Relaxed structures: P63mc BeO(10-10) on R-3m NaRhO2(10-14)

5 cells of BeO(10-10) on 3 of NaRhO2(10-14), with [2-423] along [3-2-1-1]; the film is strained by +3.4% and −4.7% in the plane and +0.1% along its normal. The learned potential PET-MAD placed the film on the substrate, for up to three pairs of terminations. DFT then relaxed up to 6 Å on each side of the interface, with the rest of the substrate held and the rest of the film rigid, and the same atoms of each slab alone.

The interface (70 Be, 27 Na, 124 O and 27 Rh atoms), relaxed in r2SCAN+rVV10:
248
Lattice="3.1108 6.1989 0 -6.2216 6.1989 0 0 0 48" pbc="T T F"
O -1.561 1.681 6.794
Na -3.113 6.116 6.758
Na -0.003 6.116 6.758
O -4.672 7.88 6.794
O -1.561 7.879 6.794
Na -3.113 12.315 6.758
Rh -0.007 2.977 6.922
Rh -3.118 9.176 6.922
Rh -0.007 9.176 6.922
O -1.562 4.363 7.011
O 1.549 4.363 7.011
O -1.562 10.562 7.011
O -3.113 3.203 8.909
O -0.002 3.203 8.909
O -3.113 9.402 8.909
Rh -1.559 4.56 9.068
Rh 1.552 4.56 9.068
Na -4.669 7.625 9.064
Na -1.558 7.625 9.064
Na 1.553 7.625 9.064
Rh -1.559 10.759 9.068
O -3.114 5.905 9.193
O -0.003 5.905 9.193
O -3.114 12.104 9.193
O -4.667 4.761 11.145
O -1.556 4.761 11.145
O 1.555 4.761 11.145
Na -0.001 3.026 11.264
Rh -3.112 6.125 11.254
Rh -0.001 6.125 11.254
Na -3.111 9.225 11.264
Na -0.001 9.225 11.264
Rh -3.112 12.323 11.254
O -4.666 7.489 11.38
O -1.555 7.489 11.38
O 1.555 7.489 11.38
O 0 0.134 13.304
O -3.111 6.333 13.304
O 0 6.333 13.304
Na -1.555 4.592 13.44
Na 1.555 4.592 13.44
Rh -4.666 7.692 13.44
Rh -1.555 7.692 13.44
Rh 1.555 7.692 13.44
Na -1.555 10.791 13.44
O 0 2.852 13.575
O -3.111 9.05 13.575
O 0 9.05 13.575
O -1.555 1.695 15.5
O -4.666 7.894 15.5
O -1.555 7.894 15.5
Rh 0 3.054 15.635
Na -3.111 6.153 15.635
Na 0 6.153 15.635
Rh -3.111 9.253 15.635
Rh 0 9.253 15.635
Na -3.111 12.352 15.635
O -1.555 4.413 15.771
O 1.555 4.413 15.771
O -1.555 10.611 15.771
O -3.111 3.256 17.695
O 0 3.256 17.695
O -3.111 9.455 17.695
Rh -1.555 4.615 17.831
Rh 1.555 4.615 17.831
Na -4.666 7.714 17.831
Na -1.555 7.714 17.831
Na 1.555 7.714 17.831
Rh -1.555 10.814 17.831
O -3.111 5.974 17.967
O 0 5.974 17.967
O -3.111 12.173 17.967
O -4.665 4.824 19.893
O -1.555 4.818 19.876
O 1.552 4.817 19.899
Na 0.01 3.071 20.01
Rh -3.113 6.183 20.015
Rh 0.002 6.177 20.025
Na -3.106 9.282 20.047
Na -0.015 9.275 20.035
Rh -3.112 12.374 20.025
O -4.668 7.533 20.13
O -1.554 7.54 20.156
O 1.556 7.529 20.155
O -0.006 0.198 22.085
Na -1.565 4.653 22.117
O -3.122 6.4 22.061
O 0.011 6.387 22.089
Rh -4.666 7.742 22.207
Rh -1.548 7.726 22.236
Rh 1.541 7.742 22.221
Na 1.586 4.643 22.319
Na -1.58 10.861 22.319
O 0.01 2.859 22.391
O -3.095 9.119 22.412
O -0.014 9.088 22.426
O -1.631 1.772 24.246
O -4.662 7.862 24.204
O -1.6 4.37 24.278
O -1.527 7.824 24.279
Rh -0.051 3.108 24.375
Na -3.099 6.136 24.36
Rh -3.098 9.09 24.488
Rh -0.062 9.302 24.46
Na -0.001 6.028 24.576
Na 3.02 6.276 24.633
O -1.63 10.737 24.718
O 1.641 4.236 24.857
Be -4.559 4.765 26.35
O -3.214 8.638 26.541
Be -4.051 10.059 26.49
O -0.568 9.667 26.618
O 0.506 1.117 26.683
O 1.133 6.137 26.717
O -1.287 4.868 26.788
Be 0.488 7.479 26.924
Be -0.128 2.438 26.956
Be -1.982 6.162 26.951
O -3.513 6.051 27.212
Be -4.231 7.496 27.227
O -2.884 11.014 27.24
Be -1.748 8.76 27.304
O -1.607 2.364 27.446
O 0.834 3.6 27.395
Be -2.308 3.809 27.379
Be 0.144 5.053 27.404
Be 2.627 6.256 27.354
O -1.032 7.324 27.397
Be -3.327 5.636 28.91
O -4.407 7.92 28.911
O -1.944 9.178 28.908
Be -2.665 10.606 28.862
Be -1.401 1.913 29.02
Be 1.111 3.161 28.957
O -2.577 4.224 28.967
O -0.063 5.467 29.009
O 2.423 6.68 28.977
Be -0.796 6.884 29.007
O -0.371 2.974 29.707
Be -1.107 4.416 29.715
O -4.748 5.445 29.666
Be 1.395 5.641 29.722
O -2.268 6.689 29.68
Be -5.449 6.887 29.694
O 0.232 7.943 29.709
Be -2.978 8.138 29.684
Be -0.499 9.386 29.697
O -4.101 10.407 29.684
O 0.55 1.112 31.276
Be -0.169 2.548 31.263
O -1.316 4.831 31.276
Be -4.524 5.027 31.263
O 1.173 6.071 31.276
Be -2.035 6.267 31.263
Be 0.453 7.507 31.263
O -3.183 8.551 31.276
O -0.694 9.79 31.276
Be -3.902 9.986 31.263
O -1.626 2.352 32.026
O 0.862 3.592 32.026
Be -2.347 3.787 32.039
Be 0.142 5.027 32.039
O -3.493 6.071 32.026
Be 2.631 6.267 32.039
O -1.004 7.311 32.026
Be -4.213 7.506 32.039
Be -1.724 8.746 32.039
O -2.871 11.03 32.026
Be -1.413 1.928 33.595
Be 1.075 3.168 33.595
O -2.56 4.211 33.607
O -0.072 5.451 33.607
Be -3.28 5.647 33.595
O 2.417 6.691 33.607
Be -0.791 6.887 33.595
O -4.427 7.931 33.607
O -1.938 9.171 33.607
Be -2.658 10.606 33.595
O -0.382 2.972 34.358
O 2.107 4.212 34.358
Be -1.102 4.407 34.371
O -4.737 5.451 34.358
Be 1.386 5.647 34.371
O -2.249 6.691 34.358
Be -5.457 6.887 34.371
O 0.24 7.931 34.358
Be -2.969 8.126 34.371
Be -0.48 9.366 34.371
O 0.55 1.112 35.939
Be -0.169 2.548 35.926
O -1.316 4.831 35.939
Be -4.524 5.027 35.926
O 1.173 6.071 35.939
Be -2.035 6.267 35.926
Be 0.453 7.507 35.926
O -3.183 8.551 35.939
O -0.694 9.79 35.939
Be -3.902 9.986 35.926
O -1.626 2.352 36.69
O 0.862 3.592 36.69
Be -2.347 3.787 36.702
Be 0.142 5.027 36.702
O -3.493 6.071 36.69
Be 2.631 6.267 36.702
O -1.004 7.311 36.69
Be -4.213 7.506 36.702
Be -1.724 8.746 36.702
O -2.871 11.03 36.69
Be -1.418 1.936 38.266
Be 1.07 3.176 38.266
O -2.561 4.216 38.268
O -0.072 5.456 38.268
Be -3.285 5.656 38.266
O 2.416 6.696 38.268
Be -0.796 6.896 38.266
O -4.428 7.935 38.268
O -1.939 9.175 38.268
Be -2.663 10.615 38.266
O -0.384 2.975 39.008
O 2.104 4.215 39.008
Be -1.098 4.4 38.984
O -4.739 5.455 39.008
Be 1.39 5.64 38.984
O -2.251 6.695 39.008
Be -5.454 6.879 38.984
O 0.238 7.934 39.008
Be -2.965 8.119 38.984
Be -0.476 9.359 38.984
O 0.548 1.117 40.603
O -1.318 4.837 40.603
O 1.17 6.077 40.603
O -3.185 8.556 40.603
O -0.696 9.796 40.603
Be -0.177 2.56 40.676
Be -4.532 5.039 40.676
Be -2.043 6.279 40.676
Be 0.445 7.519 40.676
Be -3.91 9.998 40.676
Be -2.296 3.685 41.085
Be 0.192 4.924 41.085
Be 2.681 6.164 41.085
Be -4.163 7.404 41.085
Be -1.674 8.644 41.085
O -1.634 2.366 41.313
O 0.854 3.605 41.313
O -3.501 6.085 41.313
O -1.012 7.325 41.313
O -2.879 11.044 41.313

The strained slab of P63mc BeO(10-10) alone (70 Be and 70 O atoms), relaxed in r2SCAN+rVV10:
140
Lattice="3.1108 6.1989 0 -6.2216 6.1989 0 0 0 28" pbc="T T F"
O 0.545 1.139 6.659
O -1.321 4.858 6.659
O 1.168 6.098 6.659
O -3.188 8.578 6.659
O -0.699 9.817 6.659
Be -0.116 2.456 6.88
Be -4.471 4.936 6.88
Be -1.982 6.175 6.88
Be 0.506 7.415 6.88
Be -3.849 9.895 6.88
Be -2.352 3.812 7.29
Be 0.136 5.052 7.29
Be 2.625 6.292 7.291
Be -4.219 7.532 7.291
Be -1.73 8.771 7.291
O -1.626 2.368 7.367
O 0.862 3.608 7.368
O -3.493 6.088 7.368
O -1.004 7.327 7.368
O -2.87 11.047 7.368
Be -1.41 1.936 8.991
Be 1.079 3.175 8.991
O -2.561 4.229 8.969
O -0.072 5.469 8.969
Be -3.276 5.655 8.991
O 2.416 6.709 8.969
Be -0.788 6.895 8.991
O -4.427 7.948 8.969
O -1.939 9.188 8.969
Be -2.654 10.614 8.991
O -0.383 2.99 9.711
O 2.106 4.229 9.711
Be -1.108 4.433 9.711
O -4.738 5.469 9.71
Be 1.381 5.672 9.711
O -2.249 6.709 9.711
Be -5.463 6.912 9.711
O 0.239 7.949 9.711
Be -2.974 8.152 9.711
Be -0.486 9.392 9.711
O 0.55 1.128 11.293
Be -0.169 2.564 11.281
O -1.316 4.847 11.293
Be -4.524 5.043 11.281
O 1.172 6.087 11.293
Be -2.036 6.283 11.281
Be 0.453 7.523 11.281
O -3.183 8.567 11.293
O -0.694 9.806 11.293
Be -3.902 10.002 11.281
O -1.627 2.368 12.044
O 0.862 3.608 12.044
O -3.493 6.087 12.044
O -1.005 7.327 12.044
O -2.871 11.046 12.044
Be -2.347 3.803 12.057
Be 0.142 5.043 12.057
Be 2.63 6.283 12.057
Be -4.213 7.522 12.057
Be -1.725 8.762 12.057
Be -1.414 1.944 13.612
Be 1.075 3.184 13.612
O -2.561 4.227 13.625
O -0.072 5.467 13.625
Be -3.28 5.663 13.612
O 2.417 6.707 13.625
Be -0.791 6.903 13.612
O -4.427 7.947 13.625
O -1.938 9.187 13.625
Be -2.658 10.622 13.612
O -0.382 2.988 14.376
O 2.106 4.228 14.376
Be -1.103 4.423 14.388
O -4.737 5.467 14.376
Be 1.386 5.663 14.388
O -2.249 6.707 14.376
Be -5.458 6.903 14.388
O 0.24 7.947 14.376
Be -2.969 8.142 14.388
Be -0.481 9.382 14.388
Be -0.169 2.564 15.944
Be -4.524 5.043 15.944
Be -2.036 6.283 15.944
Be 0.453 7.523 15.944
Be -3.902 10.002 15.944
O 0.55 1.128 15.957
O -1.316 4.847 15.957
O 1.172 6.087 15.957
O -3.183 8.567 15.957
O -0.694 9.806 15.957
O -1.627 2.368 16.707
O 0.862 3.608 16.707
Be -2.347 3.803 16.72
Be 0.142 5.043 16.72
O -3.493 6.087 16.707
Be 2.63 6.283 16.72
O -1.005 7.327 16.707
Be -4.213 7.522 16.72
Be -1.725 8.762 16.72
O -2.871 11.046 16.707
Be -1.419 1.952 18.284
Be 1.07 3.192 18.284
O -2.561 4.232 18.285
O -0.073 5.472 18.285
Be -3.285 5.672 18.284
O 2.416 6.712 18.285
Be -0.796 6.912 18.284
O -4.428 7.951 18.285
O -1.939 9.191 18.285
Be -2.663 10.631 18.284
O -0.385 2.991 19.026
O 2.104 4.231 19.026
Be -1.099 4.416 19.002
O -4.74 5.471 19.026
Be 1.39 5.656 19.002
O -2.251 6.711 19.026
Be -5.454 6.895 19.002
O 0.238 7.95 19.026
Be -2.965 8.135 19.002
Be -0.477 9.375 19.002
O 0.548 1.133 20.621
O -1.318 4.853 20.621
O 1.17 6.093 20.621
O -3.185 8.572 20.621
O -0.696 9.812 20.621
Be -0.177 2.576 20.693
Be -4.532 5.055 20.693
Be -2.044 6.295 20.693
Be 0.445 7.535 20.693
Be -3.91 10.014 20.693
Be -2.297 3.701 21.102
Be 0.192 4.94 21.102
Be 2.681 6.18 21.102
Be -4.163 7.42 21.102
Be -1.674 8.66 21.102
O -1.635 2.382 21.33
O 0.854 3.621 21.33
O -3.501 6.101 21.33
O -1.012 7.341 21.33
O -2.879 11.06 21.33
